Relaxed structures: I4/mmm Bi2O2Se(103) on Cmce Bi2TeO6(111)

2 cells of Bi2O2Se(103) on 1 of Bi2TeO6(111), with [010] along [10-1]; the film is strained by +0.2% and −2.3% in the plane and +1.3% along its normal. The learned potential PET-MAD placed the film on the substrate, for up to three pairs of terminations. DFT then relaxed up to 6 Å on each side of the interface, with the rest of the substrate held and the rest of the film rigid, and the same atoms of each slab alone.

The interface (52 Bi, 92 O, 16 Se and 10 Te atoms), relaxed in r2SCAN+rVV10:
170
Lattice="7.591 0 0 -1.8938 8.4611 0 0 0 53.76" pbc="T T F"
O 2.415 4.048 6.597
Bi 3.683 1.996 6.732
O 5.729 0.807 6.934
Bi -0.098 1.987 6.91
O 1.798 0.801 6.963
O 5.335 3.479 7.471
O 1.575 6.793 7.499
O 5.987 6.896 7.738
O -0.036 4.543 7.907
Te 1.942 5.052 8.124
Te 5.71 5.142 8.217
O 3.85 5.539 8.534
O 3.783 1.239 8.765
Bi 0.11 8.163 8.83
O -0.043 1.168 8.867
O 1.984 3.424 9.109
Bi 3.811 8.377 9.115
O 1.662 5.993 9.873
O 5.963 4.871 10.059
Bi 0.144 2.721 10.649
Bi 3.697 2.671 10.612
O 5.632 1.395 10.81
O 1.931 1.419 10.867
O 5.349 7.519 10.939
O 2.182 7.759 11.735
Te 1.878 5.907 11.813
Te 5.673 5.907 11.813
O -0.031 6.384 11.818
O 3.776 5.477 11.912
O 1.599 4.069 11.951
O 5.952 4.194 12.492
O -0.02 1.908 12.733
O 3.776 1.871 12.742
Bi 5.637 0.627 12.991
Bi 1.915 0.644 13.062
O 5.677 6.763 13.563
O 1.882 5.902 13.761
Bi -0.053 3.561 14.263
Bi 3.816 3.577 14.334
O 1.882 2.296 14.591
O 5.677 2.334 14.583
O 3.501 0.011 14.832
O 0.263 0.135 15.374
O 3.784 7.189 15.413
Te 1.886 6.758 15.512
Te 5.681 6.758 15.512
O 5.403 4.921 15.65
O -0.012 6.328 15.611
O 2.164 5.045 16.191
O -0.012 2.722 16.441
O 3.784 2.759 16.432
Bi 1.849 1.478 16.689
Bi 5.718 1.495 16.761
O 1.89 7.614 17.262
O 5.685 6.754 17.46
Bi 0.029 4.429 18.033
Bi 3.751 4.412 17.962
O 5.685 3.148 18.29
O 1.89 3.185 18.282
O 7.305 0.862 18.531
O -0.003 8.049 19.041
O 4.047 0.953 19.096
O 1.686 5.71 19.201
Te 1.89 7.558 19.214
Te 5.707 7.606 19.211
O 3.814 7.227 19.422
O 6.034 5.968 19.993
O 3.789 3.558 20.121
O -0.019 3.598 20.151
Bi 5.619 2.327 20.342
Bi 1.994 2.318 20.35
O 0.162 0.133 21.059
O 1.734 7.387 21.133
Bi -0.033 5.078 21.897
O 1.88 3.871 21.99
O 5.65 3.929 22.031
Bi 3.729 5.186 22.049
O 3.487 1.498 22.09
O 5.685 0.17 22.545
Te 5.642 8.155 22.898
Te 1.86 8.27 22.894
O -0.061 7.865 23.034
O 5.379 6.415 23.388
O 2.209 6.578 23.581
O -0.015 3.993 23.914
Bi 1.951 2.799 24.044
Bi 5.676 2.814 24.037
O 3.767 4.122 23.966
O 0.023 1.057 24.135
O 3.784 0.825 24.522
O -0.027 7.879 26.049
O 3.904 7.904 25.977
Bi 3.831 5.684 26.423
Bi 0.03 5.661 26.469
Bi 3.828 0.287 26.66
Se 1.935 3.183 26.826
Se 5.726 3.178 26.814
Bi 0.028 0.275 26.884
O 1.944 6.566 27.293
O 5.715 6.566 27.393
O 3.822 5.248 28.721
O 0.048 5.265 28.712
Bi 0.046 2.946 29.339
Bi 3.826 2.936 29.311
Se 1.917 0.389 29.508
Se 5.75 0.373 29.49
Bi 1.944 6.141 29.617
Bi 5.716 6.123 29.653
O 1.933 3.93 30.217
O 5.731 3.919 30.212
O 0.037 2.532 31.598
O 3.833 2.532 31.598
Bi 0.037 0.273 32.166
Bi 3.832 0.273 32.166
Se 0.04 6.104 32.325
Se 3.835 6.104 32.325
Bi 1.935 3.473 32.486
Bi 5.73 3.473 32.486
O 1.934 1.215 33.053
O 5.73 1.215 33.053
O -1.858 8.307 34.445
O 1.938 8.307 34.445
Bi 1.937 6.049 35.014
Bi 5.733 6.049 35.014
Se 0.038 3.419 35.173
Se 3.834 3.419 35.173
Bi 1.933 0.788 35.333
Bi 5.729 0.788 35.333
O 0.039 6.99 35.901
O 3.835 6.99 35.901
O 1.937 5.622 37.293
O 5.732 5.622 37.293
Bi 1.936 3.363 37.862
Bi 5.731 3.363 37.862
Se 0.037 0.733 38.02
Se 3.833 0.733 38.02
Bi 0.038 6.563 38.181
Bi 3.834 6.563 38.181
O 0.038 4.305 38.749
O 3.833 4.305 38.749
O 1.935 2.936 40.14
O 5.731 2.936 40.14
Bi 1.935 0.677 40.709
Bi 5.73 0.677 40.709
Se 1.937 6.508 40.868
Se 5.733 6.508 40.868
Bi 0.037 3.877 41.028
Bi 3.833 3.877 41.028
O 0.037 1.619 41.596
O 3.832 1.619 41.596
O 1.936 0.192 42.944
O 5.732 0.192 42.944
Bi 0.041 6.455 43.441
Bi 3.836 6.455 43.441
Se 1.936 3.82 43.742
Se 5.731 3.82 43.742
Bi 0.034 1.165 43.963
Bi 3.83 1.165 43.963
O 1.938 7.334 44.408
O 5.734 7.334 44.408
O 0.045 6.046 45.775
O 3.84 6.046 45.775
Se 1.942 0.993 46.341
Se 5.737 0.993 46.341
Bi 0.05 3.909 46.317
Bi 3.845 3.909 46.317
Bi 1.94 7.028 46.605
Bi 5.736 7.028 46.605
O 1.944 4.744 47.182
O 5.739 4.744 47.182

The strained slab of I4/mmm Bi2O2Se(103) alone (32 Bi, 32 O and 16 Se atoms), relaxed in r2SCAN+rVV10:
80
Lattice="7.591 0 0 -1.8938 8.4611 0 0 0 34.56" pbc="T T F"
O 0.041 7.902 6.633
O 3.836 7.901 6.633
Bi 0.043 5.532 7.254
Bi 3.838 5.534 7.254
Bi 0.034 0.219 7.501
Bi 3.829 0.219 7.501
Se 1.94 3.246 7.5
Se 5.736 3.246 7.5
O 1.939 6.582 8.099
O 5.735 6.581 8.1
O 0.042 5.285 9.454
O 3.837 5.285 9.454
Bi 0.041 2.972 9.947
Bi 3.837 2.972 9.947
Se 1.939 0.377 10.094
Se 5.734 0.377 10.095
Bi 1.938 6.151 10.394
Bi 5.733 6.151 10.394
O 1.938 3.959 10.924
O 5.734 3.959 10.924
O 0.041 2.542 12.282
O 3.836 2.542 12.282
Bi 0.04 0.284 12.85
Bi 3.835 0.284 12.85
Se 0.043 6.115 13.009
Se 3.838 6.115 13.009
Bi 1.938 3.484 13.169
Bi 5.733 3.484 13.169
O 1.937 1.225 13.737
O 5.733 1.225 13.737
O -1.855 8.318 15.129
O 1.941 8.318 15.129
Bi 1.94 6.059 15.698
Bi 5.736 6.059 15.698
Se 0.041 3.429 15.857
Se 3.837 3.429 15.857
Bi 1.936 0.798 16.017
Bi 5.732 0.798 16.017
O 0.042 7.001 16.585
O 3.838 7.001 16.585
O 1.94 5.632 17.977
O 5.735 5.632 17.977
Bi 1.939 3.373 18.546
Bi 5.735 3.373 18.546
Se 0.04 0.743 18.704
Se 3.836 0.743 18.704
Bi 0.042 6.573 18.865
Bi 3.837 6.573 18.865
O 0.041 4.315 19.433
O 3.837 4.315 19.433
O 1.938 2.946 20.824
O 5.734 2.946 20.824
Bi 1.938 0.688 21.393
Bi 5.733 0.688 21.393
Se 1.941 6.519 21.552
Se 5.736 6.519 21.552
Bi 0.04 3.888 21.712
Bi 3.836 3.888 21.712
O 0.04 1.629 22.28
O 3.835 1.629 22.28
O 1.94 0.203 23.628
O 5.735 0.203 23.628
Bi 0.044 6.466 24.125
Bi 3.839 6.466 24.125
Se 1.939 3.83 24.426
Se 5.734 3.83 24.426
Bi 0.037 1.175 24.646
Bi 3.833 1.175 24.646
O 1.941 7.344 25.092
O 5.737 7.344 25.092
O 0.048 6.056 26.459
O 3.843 6.056 26.459
Se 1.945 1.003 27.025
Se 5.74 1.003 27.025
Bi 0.053 3.92 27.001
Bi 3.849 3.92 27.001
Bi 1.943 7.038 27.289
Bi 5.739 7.038 27.289
O 1.947 4.755 27.866
O 5.742 4.755 27.866

The interface (52 Bi, 92 O, 16 Se and 10 Te atoms), relaxed in r2SCAN+rVV10:
170
Lattice="7.591 0 0 -1.8938 8.4611 0 0 0 53.76" pbc="T T F"
O 5.007 4.561 6.518
Bi 0.14 1.989 6.997
O 1.85 0.783 7.08
O 5.882 0.809 7.092
Bi 4.16 2.17 7.057
O 1.673 6.871 7.422
O 2.172 3.449 7.884
O -0.099 4.643 7.914
Te 5.538 5.077 8.218
Te 1.807 5.241 8.225
O 5.749 6.951 8.155
O 5.341 3.182 8.655
O 3.663 5.498 8.847
O 3.793 1.149 8.964
O 0.042 1.195 9.009
Bi 0.048 8.317 9.038
Bi 3.989 8.23 9.173
O 1.3 5.634 9.992
O 5.969 5.063 10.159
Bi 3.827 2.638 10.66
Bi 0.008 2.745 10.793
O 1.903 1.464 10.904
O 5.691 1.461 10.988
O 5.313 7.604 11.158
O 2.243 7.712 11.624
Te 1.878 5.907 11.899
Te 5.673 5.907 11.899
O 1.599 4.069 12.037
O 3.776 5.477 11.998
O -0.013 6.421 12.004
O 5.952 4.194 12.578
O -0.02 1.908 12.819
O 3.776 1.871 12.828
Bi 1.915 0.644 13.148
Bi 5.637 0.627 13.076
O 5.677 6.763 13.649
O 1.882 5.902 13.847
Bi -0.053 3.561 14.348
Bi 3.816 3.577 14.42
O 1.882 2.296 14.677
O 5.677 2.334 14.669
O 3.501 0.011 14.918
O 0.263 0.135 15.46
O 3.784 7.189 15.498
Te 1.886 6.758 15.598
Te 5.681 6.758 15.598
O 5.403 4.921 15.735
O -0.012 6.328 15.697
O 2.164 5.045 16.277
O -0.012 2.722 16.527
O 3.784 2.759 16.518
Bi 1.849 1.478 16.775
Bi 5.718 1.495 16.847
O 1.89 7.614 17.348
O 5.685 6.754 17.546
Bi 3.751 4.412 18.047
Bi 0.029 4.429 18.119
O 5.685 3.148 18.376
O 1.89 3.185 18.367
O 7.305 0.862 18.617
O 4.082 0.955 19.206
O 0.015 8.036 19.168
Te 1.902 7.582 19.284
Te 5.707 7.61 19.317
O 1.65 5.749 19.401
O 3.802 7.179 19.461
O 6.009 5.887 19.959
O 3.793 3.545 20.243
O 0.002 3.566 20.183
Bi 5.712 2.315 20.429
Bi 1.874 2.415 20.533
O 0.078 0.088 21.032
O 1.832 7.533 21.29
Bi 3.815 5.218 21.861
Bi -0.15 5.335 21.922
O 5.689 3.981 22.031
O 1.832 4.004 22.071
O 5.653 0.356 22.726
O 3.456 1.721 22.838
O 5.496 6.517 22.831
O 0.279 1.76 23.017
Te 1.884 8.372 22.987
Te 5.681 8.368 23.014
O 0.014 7.898 23.105
O 3.824 4.385 23.891
O -0.13 4.507 24.011
O 2.253 6.997 24.14
Bi 1.839 3.233 24.163
Bi 5.666 3.26 24.191
O 5.502 8.177 24.878
O 2.051 1.106 25.747
O 5.295 0.792 25.944
Bi 3.581 7.02 26.285
Bi -0.143 6.443 26.461
Bi 0.003 1.25 26.554
Se 5.529 4.42 26.802
Se 1.768 4.481 26.855
Bi 3.645 1.489 27.139
O 1.717 7.789 27.421
O 5.532 7.788 27.408
O -0.186 6.345 28.704
O 3.632 6.411 28.808
Bi -0.189 4.025 29.376
Bi 3.632 4.194 29.395
Se 1.646 1.5 29.453
Se 5.548 1.495 29.604
Bi 5.516 7.319 29.642
Bi 1.724 7.251 29.652
O 1.716 5.053 30.266
O 5.529 5.057 30.268
O -0.171 3.671 31.652
O 3.625 3.671 31.652
Bi -0.171 1.412 32.22
Bi 3.624 1.412 32.22
Se -0.169 7.243 32.379
Se 3.627 7.243 32.379
Bi 1.727 4.612 32.539
Bi 5.522 4.612 32.539
O 1.726 2.354 33.107
O 5.522 2.354 33.107
O -0.172 0.986 34.499
O 3.624 0.986 34.499
Bi 1.729 7.188 35.068
Bi 5.525 7.188 35.068
Se -0.17 4.558 35.227
Se 3.626 4.558 35.227
Bi 1.725 1.927 35.387
Bi 5.521 1.927 35.387
O -0.169 8.13 35.955
O 3.627 8.13 35.955
O 1.729 6.761 37.347
O 5.524 6.761 37.347
Bi 1.728 4.502 37.916
Bi 5.523 4.502 37.916
Se -0.171 1.872 38.075
Se 3.625 1.872 38.075
Bi -0.17 7.702 38.235
Bi 3.626 7.702 38.235
O -0.17 5.444 38.803
O 3.625 5.444 38.803
O 1.727 4.075 40.194
O 5.523 4.075 40.194
Bi 1.727 1.817 40.763
Bi 5.522 1.817 40.763
Se 1.729 7.647 40.922
Se 5.525 7.647 40.922
Bi -0.171 5.017 41.082
Bi 3.624 5.017 41.082
O -0.171 2.758 41.65
O 3.624 2.758 41.65
O 1.728 1.332 42.998
O 5.524 1.332 42.998
Bi -0.167 7.595 43.495
Bi 3.628 7.595 43.495
Se 1.728 4.959 43.796
Se 5.523 4.959 43.796
Bi -0.174 2.304 44.017
Bi 3.622 2.304 44.017
O 3.624 0.012 44.462
O 7.42 0.012 44.462
O -0.163 7.185 45.829
O 3.632 7.185 45.829
Se 1.734 2.132 46.395
Se 5.529 2.132 46.395
Bi -0.158 5.049 46.371
Bi 3.637 5.049 46.371
Bi 1.732 8.167 46.659
Bi 5.528 8.167 46.659
O 1.736 5.883 47.237
O 5.531 5.883 47.237
